Relaxed structures from a DFT study of interstitial H near the interface of amorphous HfO2 on monolayer MoS2

They can include metastable forms and reference structures, such as a clean host or a free molecule. Learned potentials proposed many of the starting structures, and made any amorphous part.

A periodic cell (H9Hf46Mo16O96S32, net moment 1 μB), relaxed in r2SCAN+rVV10:
199
Lattice="12.6898 0 0 0 10.9897 0 0 0 19.6023" pbc="T T T"
S 1.398 1.445 1.532
S 7.713 1.445 1.496
S 4.545 1.454 1.536
S 10.924 1.45 1.534
S 6.132 4.184 1.521
S 9.337 4.165 1.516
S 12.513 4.17 1.523
S 1.407 6.928 1.512
S 7.721 6.931 1.487
S 10.922 6.909 1.473
S 2.992 9.704 1.518
S 6.135 9.709 1.535
S 9.334 9.709 1.489
S 12.529 9.692 1.474
S 2.974 4.186 1.562
S 4.537 6.96 1.551
Mo 9.318 6.015 3.035
Mo 7.726 8.766 3.036
Mo 10.939 8.755 3.005
Mo 2.97 0.532 3.093
Mo 6.14 0.537 3.082
Mo 9.304 0.536 3.051
Mo 12.502 0.504 3.068
Mo 1.392 3.267 3.107
Mo 4.562 3.277 3.1
Mo 7.732 3.277 3.056
Mo 10.914 3.28 3.088
Mo 2.977 6.022 3.098
Mo 6.146 6.025 3.063
Mo 12.504 6.014 3.056
Mo 1.402 8.764 3.051
Mo 4.565 8.785 3.089
S 9.341 9.651 4.54
S 1.365 1.419 4.631
S 10.881 1.42 4.63
S 7.73 1.453 4.622
S 6.167 4.204 4.624
S 9.313 4.204 4.617
S 12.492 4.207 4.639
S 1.388 6.942 4.627
S 4.58 6.946 4.633
S 7.745 6.946 4.593
S 10.896 6.939 4.569
S 12.503 9.647 4.581
S 2.969 9.68 4.636
S 6.171 9.687 4.634
S 4.562 1.442 4.651
S 2.989 4.195 4.668
H 8.994 10.07 6.649
H 11.351 7.405 6.853
H 8.979 3.348 7.118
O 2.469 1.987 7.247
H 6.271 5.378 7.341
O 11.899 10.617 7.307
O 12.04 2.537 7.382
O 12.149 7.471 7.397
O 9.138 10.718 7.352
Hf 10.706 1.146 7.499
O 6.681 6.243 7.513
O 1.543 4.703 7.612
O 3.638 6.554 7.557
O 5.303 3.815 7.76
O 4.297 9.718 7.815
O 8.92 2.777 7.905
O 1.898 9.688 7.986
O 5.143 1.029 8.244
Hf 3.566 4.673 8.2
Hf 3.077 0.435 8.296
Hf 1.026 2.791 8.357
O 11.008 4.932 8.372
Hf 12.654 9.238 8.424
O 7.546 8.919 8.475
Hf 6.56 2.538 8.627
Hf 0.084 5.769 8.563
Hf 3.276 8.121 8.618
Hf 5.967 10.165 8.82
O 1.325 7.402 9.062
O 7.478 0.63 9.235
Hf 7.156 6.986 9.213
O 1.017 1.033 9.296
O 10.422 0.693 9.417
O 9.085 6.387 9.403
Hf 9.078 10.023 9.391
O 7.442 4.359 9.536
O 10.688 8.815 9.461
O 2.969 3.16 9.56
Hf 9.571 4.321 9.584
O 5.272 7.99 9.563
O 0.629 4.236 9.963
O 3.634 5.557 10.082
O 3.155 0.117 10.303
O 0.464 9.601 10.395
O 5.921 2.494 10.502
O 12.133 6.548 10.469
O 11.116 3.153 10.575
O 3.064 8.221 10.779
O 5.789 10.51 10.757
Hf 10.128 7.27 10.905
O 8.415 8.495 10.858
O 8.537 2.609 10.991
O 6.517 6.186 11.076
Hf 0.982 7.805 11.143
Hf 1.167 0.47 11.19
Hf 10.289 1.528 11.3
Hf 4.624 6.853 11.321
O 8.858 10.889 11.311
Hf 7.072 1.022 11.414
Hf 2.826 4.012 11.365
O 10.19 5.277 11.358
Hf 6.806 4.124 11.524
Hf 12.144 4.675 11.633
Hf 4.04 10.126 11.833
O 1.469 5.527 11.94
H 11.568 9.337 11.965
O 1.722 2.284 12.065
O 11.625 8.382 12.128
O 12.001 0.622 12.168
O 4.816 4.351 12.187
O 5.251 8.544 12.45
O 2.1 10.242 12.505
Hf 8.243 9.268 12.765
O 4.563 0.581 13.002
O 6.812 2.422 13.016
O 8.155 4.656 13.011
O 9.294 7.361 12.997
O 1.444 7.907 13.042
O 3.711 6.582 13.17
O 7.14 10.868 13.191
O 9.798 1.675 13.289
O 12.269 3.576 13.348
O 12.064 6.168 13.535
O 9.955 9.79 13.529
O 2.737 4.032 13.62
Hf 1.782 6.099 13.99
Hf 1.292 2.604 14.12
Hf 11.152 0.359 14.166
O 5.975 5.959 14.162
Hf 11.002 7.915 14.211
Hf 8.493 2.999 14.267
Hf 5.021 7.78 14.332
Hf 5.873 0.873 14.445
Hf 4.596 4.472 14.412
Hf 8.011 6.259 14.372
O 7.178 8.3 14.388
Hf 1.591 9.468 14.382
O 1.655 0.561 14.65
O 12.231 9.572 14.577
O 3.551 9.137 14.825
O 4.737 2.498 15.085
Hf 11.516 4.791 15.105
O 9.916 6.13 15.162
O 12.395 1.778 15.33
O 0.885 4.607 15.278
O 10.155 3.272 15.426
O 1.42 7.551 15.373
O 7.496 1.772 15.531
O 7.748 4.504 15.481
O 3.386 5.779 15.47
O 5.703 10.28 15.661
O 10.137 0.521 15.813
O 9.842 8.699 15.898
O 2.209 2.629 16.078
O 11.917 6.761 16.169
O 5.213 7.787 16.355
O 7.811 6.903 16.468
O 5.246 4.493 16.56
Hf 7.07 8.873 16.615
O 1.61 9.704 16.632
Hf 1.236 0.75 16.704
Hf 3.881 9.537 16.848
Hf 11.173 2.13 17.024
Hf 4.19 2.505 17.063
O 11.771 4.19 17.104
Hf 10.114 7.097 17.135
Hf 0.784 7.788 17.215
O 8.048 10.526 17.18
O 3.302 0.558 17.255
Hf 1.172 4.035 17.259
Hf 7.163 5.052 17.317
O 12.037 0.136 17.39
Hf 3.766 6.018 17.433
Hf 10.215 10.206 17.392
Hf 7.693 1.544 17.514
O 1.528 5.977 17.795
O 3.03 7.937 17.777
O 5.744 1.611 17.874
O 11.549 8.443 17.942
O 0.457 2.27 17.96
O 3.181 4.046 18.013
O 7.828 3.426 18.108
O 5.625 9.398 18.137
O 9.722 1.276 18.175
O 9.112 5.655 18.237
O 8.883 8.492 18.24
O 5.627 6.042 18.484
H 9.458 4.909 18.743
H 5.832 10.184 18.662
H 5.776 6.708 19.168
H 8.733 8.322 19.179

A periodic cell (H9Hf46Mo16O96S32, net moment 1 μB), relaxed in r2SCAN+rVV10:
199
Lattice="12.6898 0 0 0 10.9897 0 0 0 19.6023" pbc="T T T"
S 1.397 1.457 1.53
S 4.543 1.467 1.531
S 7.711 1.458 1.492
S 10.923 1.464 1.531
S 6.13 4.195 1.517
S 9.334 4.177 1.51
S 12.511 4.182 1.517
S 1.403 6.942 1.503
S 7.719 6.943 1.482
S 10.918 6.922 1.467
S 4.537 6.972 1.544
S 2.991 9.716 1.512
S 6.134 9.722 1.529
S 9.332 9.724 1.483
S 12.526 9.707 1.468
S 2.972 4.198 1.555
Mo 9.302 0.549 3.046
Mo 9.315 6.027 3.029
Mo 12.501 6.027 3.049
Mo 1.4 8.777 3.045
Mo 7.725 8.779 3.03
Mo 10.937 8.769 3
Mo 2.969 0.544 3.089
Mo 6.139 0.549 3.077
Mo 12.5 0.517 3.066
Mo 1.39 3.28 3.102
Mo 4.56 3.289 3.095
Mo 7.73 3.289 3.052
Mo 10.912 3.293 3.084
Mo 2.974 6.034 3.089
Mo 6.143 6.037 3.059
Mo 4.564 8.796 3.083
S 9.339 9.663 4.535
S 1.363 1.431 4.629
S 10.878 1.436 4.625
S 4.56 1.455 4.646
S 7.728 1.466 4.617
S 6.164 4.216 4.62
S 9.311 4.217 4.613
S 12.491 4.222 4.633
S 1.386 6.955 4.619
S 4.575 6.957 4.628
S 7.743 6.959 4.588
S 10.893 6.951 4.561
S 2.967 9.691 4.629
S 6.169 9.699 4.628
S 12.502 9.659 4.576
S 2.987 4.209 4.661
H 8.982 10.092 6.642
H 11.35 7.429 6.824
H 8.955 3.375 7.117
O 2.51 2.064 7.228
O 9.112 10.743 7.345
O 11.873 10.654 7.279
O 12.023 2.558 7.372
H 6.271 5.398 7.356
O 12.149 7.503 7.366
Hf 10.677 1.176 7.49
O 6.691 6.258 7.526
O 1.554 4.737 7.608
O 3.626 6.564 7.618
O 5.306 3.833 7.779
O 4.289 9.747 7.787
O 8.903 2.803 7.905
O 1.891 9.738 7.946
O 5.146 1.05 8.233
Hf 3.565 4.673 8.233
Hf 3.089 0.487 8.252
Hf 1.016 2.835 8.324
O 10.997 4.975 8.324
Hf 12.644 9.275 8.386
O 7.543 8.926 8.465
Hf 6.571 2.557 8.636
Hf 0.081 5.805 8.551
Hf 3.242 8.172 8.611
Hf 5.962 10.166 8.794
O 1.289 7.469 9.065
O 7.457 0.639 9.239
O 1.056 1.051 9.223
Hf 7.172 6.99 9.232
O 10.397 0.712 9.409
O 9.1 6.422 9.402
O 10.696 8.848 9.428
Hf 9.065 10.031 9.383
O 5.269 8.022 9.547
O 2.943 3.159 9.591
O 7.453 4.385 9.552
Hf 9.586 4.401 9.567
O 0.559 4.229 9.904
O 3.658 5.519 10.134
O 3.179 0.134 10.286
O 12.159 6.53 10.444
O 0.462 9.678 10.354
O 5.907 2.512 10.502
O 11.087 3.154 10.582
O 5.767 10.487 10.738
O 3.048 8.262 10.756
O 8.421 8.509 10.845
Hf 10.189 7.338 10.932
O 8.485 2.607 10.999
Hf 1.294 0.497 11.1
O 6.483 6.19 11.085
Hf 0.873 7.889 11.159
Hf 10.175 1.569 11.268
Hf 4.6 6.917 11.283
O 8.809 10.905 11.308
Hf 6.999 1.01 11.423
Hf 2.89 3.997 11.416
O 10.224 5.314 11.354
Hf 6.813 4.131 11.543
Hf 12.162 4.652 11.627
O 1.47 5.442 11.95
Hf 4.05 10.122 11.852
H 11.786 10.408 11.851
O 11.935 0.375 12.059
O 1.672 2.267 12.075
O 11.616 8.317 12.114
O 4.843 4.242 12.249
O 5.239 8.551 12.477
O 2.1 10.245 12.486
Hf 8.221 9.262 12.757
O 4.611 0.619 12.952
O 6.843 2.412 13.035
O 8.184 4.651 13.014
O 9.276 7.372 12.985
O 1.48 7.886 13.025
O 3.718 6.532 13.12
O 7.126 10.854 13.198
O 9.87 1.709 13.28
O 12.274 3.54 13.355
O 9.911 9.818 13.532
O 12.153 6.136 13.617
O 2.747 3.995 13.65
Hf 1.763 6.07 13.981
Hf 11.039 7.933 14.069
Hf 11.088 0.344 14.245
Hf 1.293 2.59 14.151
O 6 5.921 14.16
Hf 8.514 3.005 14.283
Hf 5 7.71 14.331
Hf 4.612 4.442 14.425
Hf 8.035 6.263 14.379
O 7.164 8.283 14.386
Hf 1.587 9.45 14.375
Hf 5.888 0.869 14.461
O 12.231 9.595 14.535
O 1.68 0.541 14.653
O 3.546 9.095 14.815
O 4.738 2.467 15.104
O 9.972 6.151 15.129
Hf 11.538 4.767 15.165
O 12.394 1.734 15.343
O 0.91 4.552 15.309
O 3.419 5.818 15.446
O 1.341 7.53 15.363
O 7.506 1.761 15.533
O 10.164 3.249 15.465
O 7.786 4.503 15.488
O 5.691 10.279 15.667
O 10.083 0.515 15.851
O 9.915 8.703 15.889
O 2.22 2.583 16.105
O 5.219 7.768 16.349
O 11.968 6.558 16.373
O 7.831 6.901 16.457
O 5.264 4.478 16.555
Hf 7.058 8.857 16.604
O 1.616 9.667 16.622
Hf 1.249 0.705 16.711
Hf 3.881 9.505 16.84
Hf 11.192 2.084 17.066
Hf 4.206 2.453 17.082
Hf 10.15 7.09 17.109
O 11.805 4.088 17.15
Hf 0.802 7.725 17.241
O 8.046 10.493 17.189
O 3.313 0.518 17.273
Hf 1.195 3.977 17.294
Hf 7.184 5.042 17.321
O 12.033 0.098 17.374
Hf 3.784 5.983 17.43
Hf 10.22 10.153 17.422
Hf 7.719 1.52 17.519
O 1.599 5.918 17.816
O 3.034 7.904 17.768
O 5.771 1.57 17.886
O 11.58 8.444 17.938
O 0.497 2.196 17.997
O 3.221 3.996 18.02
O 7.83 3.408 18.107
O 5.621 9.373 18.134
O 9.729 1.243 18.212
O 9.139 5.636 18.204
O 8.918 8.468 18.252
O 5.646 6.033 18.482
H 5.828 10.173 18.638
H 9.5 4.895 18.708
H 5.79 6.701 19.165
H 8.774 8.272 19.186

A periodic cell (H9Hf46Mo16O96S32, charge -1), relaxed in r2SCAN+rVV10:
199
Lattice="12.6898 0 0 0 10.9897 0 0 0 19.6023" pbc="T T T"
S 7.635 1.442 1.351
S 1.379 1.416 1.521
S 4.523 1.434 1.534
S 9.312 4.126 1.51
S 12.472 4.123 1.519
S 6.112 4.16 1.517
S 1.381 6.891 1.505
S 4.523 6.943 1.54
S 7.71 6.923 1.475
S 10.897 6.863 1.453
S 2.983 9.677 1.511
S 6.135 9.699 1.53
S 9.354 9.727 1.514
S 12.53 9.65 1.475
S 10.87 1.371 1.577
S 2.941 4.159 1.552
Mo 7.695 3.182 3.049
Mo 9.289 5.995 3.03
Mo 10.975 8.684 3.01
Mo 7.733 8.753 3.031
Mo 12.531 0.445 3.074
Mo 2.943 0.507 3.09
Mo 6.172 0.566 3.072
Mo 9.084 0.622 3.055
Mo 1.362 3.235 3.105
Mo 10.886 3.233 3.092
Mo 4.532 3.26 3.091
Mo 2.958 5.995 3.087
Mo 6.136 6.017 3.054
Mo 12.469 5.972 3.053
Mo 1.399 8.727 3.051
Mo 4.551 8.77 3.082
S 9.35 9.677 4.513
S 1.351 1.395 4.647
S 4.545 1.424 4.639
S 10.827 1.353 4.624
S 6.147 4.181 4.61
S 9.278 4.165 4.617
S 12.457 4.166 4.64
S 1.369 6.9 4.623
S 4.565 6.926 4.626
S 7.731 6.938 4.591
S 10.869 6.889 4.586
S 12.511 9.605 4.589
S 2.964 9.652 4.635
S 6.169 9.679 4.627
S 2.964 4.174 4.662
S 7.639 1.477 4.756
H 8.991 10.089 6.613
H 11.403 7.436 6.778
H 8.939 3.37 7.106
O 2.525 2.087 7.249
H 6.276 5.408 7.341
O 9.14 10.707 7.345
O 11.907 10.674 7.292
Hf 10.681 1.176 7.436
O 12.021 2.567 7.401
O 12.171 7.514 7.367
O 6.691 6.265 7.533
O 1.56 4.743 7.616
O 3.634 6.566 7.631
O 5.314 3.839 7.791
O 4.3 9.754 7.794
O 8.905 2.827 7.916
O 1.906 9.746 7.96
O 5.153 1.06 8.245
Hf 3.572 4.672 8.235
Hf 3.102 0.499 8.255
Hf 1.018 2.843 8.335
O 11.013 4.987 8.329
Hf 12.658 9.284 8.39
Hf 0.092 5.818 8.549
O 7.55 8.925 8.475
Hf 6.587 2.562 8.626
Hf 3.255 8.179 8.616
Hf 5.976 10.173 8.792
O 1.303 7.474 9.075
O 7.468 0.642 9.233
O 1.075 1.059 9.231
Hf 7.182 6.989 9.236
O 10.388 0.732 9.383
O 9.114 6.431 9.401
O 10.715 8.858 9.436
Hf 9.08 10.037 9.371
O 2.956 3.17 9.607
O 7.46 4.405 9.557
Hf 9.595 4.407 9.559
O 5.279 8.025 9.553
O 0.576 4.24 9.915
O 3.669 5.53 10.14
O 3.196 0.146 10.292
O 12.166 6.538 10.444
O 0.481 9.685 10.362
O 5.926 2.518 10.501
O 11.099 3.166 10.582
O 5.785 10.491 10.739
O 3.061 8.274 10.762
O 8.436 8.515 10.85
Hf 10.2 7.347 10.934
O 8.495 2.616 10.99
Hf 1.311 0.506 11.105
O 6.495 6.199 11.097
Hf 10.183 1.574 11.247
Hf 0.883 7.892 11.164
Hf 4.612 6.928 11.285
O 8.817 10.913 11.304
Hf 7.011 1.017 11.424
Hf 2.896 4.017 11.42
O 10.231 5.322 11.356
Hf 6.827 4.138 11.547
Hf 12.168 4.665 11.626
H 11.799 10.419 11.84
Hf 4.068 10.136 11.857
O 11.945 0.386 12.047
O 1.476 5.468 11.953
O 1.682 2.278 12.081
O 11.629 8.324 12.116
O 4.854 4.245 12.253
O 5.252 8.563 12.481
O 2.122 10.263 12.494
Hf 8.233 9.272 12.757
O 4.641 0.629 12.956
O 6.863 2.417 13.041
O 8.195 4.656 13.022
O 9.288 7.382 12.99
O 1.496 7.905 13.03
O 3.73 6.541 13.121
O 7.145 10.865 13.208
O 9.88 1.723 13.268
O 12.287 3.56 13.356
O 9.925 9.83 13.527
O 12.165 6.156 13.628
O 2.752 4.016 13.652
Hf 1.77 6.089 13.986
Hf 11.048 7.95 14.075
Hf 11.099 0.365 14.233
Hf 1.302 2.607 14.153
O 6.012 5.933 14.16
Hf 8.522 3.007 14.301
Hf 5.012 7.722 14.336
Hf 4.62 4.461 14.425
Hf 8.048 6.274 14.381
O 7.175 8.292 14.387
Hf 1.599 9.467 14.381
Hf 5.912 0.885 14.476
O 12.244 9.616 14.526
O 1.693 0.559 14.653
O 3.557 9.108 14.821
O 4.746 2.483 15.094
O 9.983 6.167 15.136
Hf 11.547 4.787 15.171
O 12.405 1.75 15.337
O 0.919 4.573 15.314
O 3.428 5.842 15.447
O 1.34 7.549 15.367
O 10.18 3.262 15.46
O 7.798 4.519 15.491
O 7.517 1.776 15.565
O 5.699 10.29 15.676
O 10.1 0.525 15.839
O 9.933 8.713 15.885
O 2.225 2.604 16.103
O 5.229 7.777 16.349
O 11.976 6.568 16.39
O 5.272 4.496 16.545
O 7.846 6.916 16.46
Hf 7.071 8.869 16.618
O 1.626 9.684 16.622
Hf 1.258 0.723 16.711
Hf 3.895 9.526 16.846
Hf 11.2 2.098 17.064
Hf 4.208 2.48 17.075
Hf 10.161 7.109 17.125
O 11.814 4.101 17.151
Hf 0.81 7.745 17.249
O 8.059 10.511 17.169
O 3.32 0.535 17.265
Hf 1.202 3.998 17.299
Hf 7.198 5.058 17.325
O 12.046 0.115 17.366
Hf 3.795 6.006 17.433
Hf 10.229 10.175 17.418
Hf 7.709 1.525 17.58
O 1.609 5.939 17.816
O 3.042 7.924 17.765
O 5.755 1.601 17.882
O 11.59 8.466 17.937
O 0.508 2.213 17.991
O 3.228 4.022 18.015
O 7.848 3.422 18.094
O 5.634 9.358 18.138
O 9.744 1.251 18.2
O 9.147 5.647 18.203
O 8.929 8.495 18.25
O 5.658 6.039 18.477
H 9.498 4.941 18.763
H 5.84 10.07 18.76
H 5.797 6.653 19.211
H 8.822 8.405 19.207

A periodic cell (H9Hf46Mo16O96S32, charge -1), relaxed in r2SCAN+rVV10:
199
Lattice="12.6898 0 0 0 10.9897 0 0 0 19.6023" pbc="T T T"
S 7.637 1.43 1.353
S 1.382 1.406 1.523
S 4.527 1.424 1.539
S 9.317 4.115 1.515
S 12.476 4.113 1.525
S 6.117 4.15 1.522
S 1.387 6.878 1.514
S 4.525 6.933 1.548
S 7.715 6.912 1.481
S 10.902 6.852 1.459
S 12.535 9.637 1.48
S 2.986 9.666 1.517
S 6.138 9.687 1.537
S 9.357 9.715 1.518
S 10.873 1.36 1.577
S 2.947 4.149 1.56
Mo 9.294 5.986 3.036
Mo 7.737 8.741 3.037
Mo 10.978 8.673 3.015
Mo 12.533 0.434 3.076
Mo 2.947 0.496 3.094
Mo 6.175 0.555 3.077
Mo 9.089 0.612 3.059
Mo 1.365 3.224 3.11
Mo 4.538 3.249 3.097
Mo 7.7 3.169 3.053
Mo 10.891 3.221 3.097
Mo 2.963 5.984 3.097
Mo 6.141 6.007 3.059
Mo 12.473 5.961 3.061
Mo 1.404 8.715 3.058
Mo 4.554 8.76 3.089
S 9.353 9.668 4.517
S 10.833 1.34 4.629
S 1.353 1.384 4.649
S 4.548 1.413 4.644
S 6.154 4.17 4.613
S 9.282 4.153 4.622
S 12.461 4.153 4.646
S 1.373 6.889 4.632
S 4.572 6.917 4.631
S 7.736 6.927 4.597
S 10.874 6.879 4.594
S 2.967 9.643 4.642
S 12.514 9.595 4.594
S 6.173 9.669 4.633
S 2.969 4.16 4.671
S 7.643 1.464 4.761
H 9.005 10.07 6.62
H 11.405 7.413 6.805
H 8.961 3.343 7.106
O 2.482 2.009 7.268
H 6.275 5.389 7.327
O 11.93 10.638 7.319
Hf 10.709 1.149 7.448
O 12.036 2.549 7.413
O 12.17 7.484 7.398
O 9.165 10.684 7.353
O 6.679 6.25 7.521
O 1.549 4.71 7.622
O 3.645 6.557 7.574
O 5.31 3.822 7.774
O 4.307 9.727 7.823
O 8.92 2.799 7.915
O 1.911 9.698 8.001
Hf 3.572 4.674 8.206
Hf 3.089 0.449 8.303
O 5.15 1.039 8.257
Hf 1.027 2.801 8.37
O 11.02 4.947 8.376
Hf 12.665 9.249 8.426
O 7.551 8.919 8.486
Hf 6.576 2.543 8.618
Hf 0.094 5.783 8.562
Hf 3.286 8.131 8.624
Hf 5.98 10.173 8.82
O 1.338 7.408 9.072
O 7.489 0.633 9.23
Hf 7.165 6.986 9.218
O 1.034 1.042 9.306
O 10.413 0.713 9.393
O 9.096 6.397 9.403
Hf 9.092 10.03 9.38
O 7.45 4.377 9.543
O 10.705 8.824 9.469
O 2.979 3.171 9.577
Hf 9.58 4.328 9.577
O 5.281 7.994 9.57
O 0.638 4.248 9.97
O 3.646 5.564 10.094
O 3.171 0.131 10.311
O 0.478 9.61 10.402
O 5.941 2.5 10.502
O 12.142 6.558 10.471
O 11.125 3.164 10.576
O 3.074 8.235 10.783
O 5.803 10.515 10.76
Hf 10.137 7.279 10.906
O 8.427 8.501 10.864
O 8.547 2.617 10.984
O 6.527 6.194 11.087
Hf 0.992 7.813 11.147
Hf 1.181 0.479 11.196
Hf 10.297 1.532 11.282
Hf 4.636 6.868 11.322
O 8.867 10.896 11.309
Hf 7.085 1.029 11.416
Hf 2.838 4.028 11.375
O 10.197 5.287 11.359
Hf 6.822 4.129 11.529
Hf 12.15 4.686 11.633
Hf 4.055 10.142 11.841
O 1.476 5.544 11.945
H 11.579 9.344 11.965
O 1.734 2.295 12.073
O 11.636 8.39 12.132
O 12.009 0.633 12.159
O 4.83 4.347 12.197
O 5.261 8.557 12.456
O 2.117 10.257 12.513
Hf 8.253 9.276 12.767
O 4.587 0.591 13.012
O 6.831 2.424 13.024
O 8.167 4.659 13.02
O 9.306 7.371 13.002
O 1.46 7.923 13.045
O 3.722 6.59 13.168
O 7.156 10.877 13.2
O 9.806 1.688 13.279
O 12.28 3.593 13.351
O 12.075 6.186 13.543
O 9.965 9.801 13.527
O 2.742 4.05 13.625
Hf 1.79 6.115 13.995
Hf 1.299 2.62 14.123
Hf 11.159 0.377 14.159
O 5.987 5.97 14.161
Hf 11.01 7.93 14.218
Hf 8.5 2.999 14.289
Hf 5.031 7.789 14.337
Hf 4.605 4.488 14.415
Hf 8.023 6.268 14.376
O 7.187 8.307 14.39
Hf 1.601 9.483 14.387
Hf 5.896 0.887 14.462
O 12.242 9.589 14.571
O 1.666 0.577 14.65
O 3.562 9.149 14.832
O 4.745 2.511 15.079
Hf 11.525 4.808 15.111
O 9.926 6.143 15.169
O 12.403 1.793 15.326
O 0.893 4.627 15.283
O 10.169 3.285 15.424
O 1.421 7.568 15.376
O 7.758 4.518 15.485
O 3.396 5.804 15.469
O 7.504 1.783 15.566
O 5.71 10.289 15.672
O 10.151 0.531 15.806
O 9.856 8.708 15.897
O 2.213 2.647 16.078
O 11.925 6.773 16.179
O 5.222 7.794 16.355
O 7.826 6.918 16.473
O 5.253 4.511 16.552
Hf 7.081 8.883 16.631
O 1.619 9.72 16.632
Hf 1.243 0.766 16.704
Hf 3.895 9.557 16.855
Hf 11.18 2.143 17.025
Hf 4.191 2.531 17.059
O 11.779 4.204 17.105
Hf 10.124 7.115 17.15
O 3.308 0.574 17.247
Hf 0.792 7.806 17.223
O 8.06 10.541 17.163
Hf 1.178 4.053 17.264
Hf 7.177 5.066 17.323
O 12.048 0.151 17.383
Hf 3.778 6.041 17.435
Hf 10.222 10.225 17.392
Hf 7.682 1.546 17.578
O 1.536 5.997 17.794
O 3.036 7.956 17.774
O 5.728 1.643 17.874
O 11.56 8.463 17.942
O 0.465 2.286 17.956
O 3.186 4.071 18.008
O 7.847 3.438 18.093
O 5.637 9.381 18.142
O 9.736 1.282 18.167
O 9.12 5.665 18.236
O 8.896 8.518 18.243
O 5.637 6.046 18.481
H 9.459 4.954 18.797
H 5.843 10.067 18.792
H 5.779 6.658 19.215
H 8.79 8.446 19.202
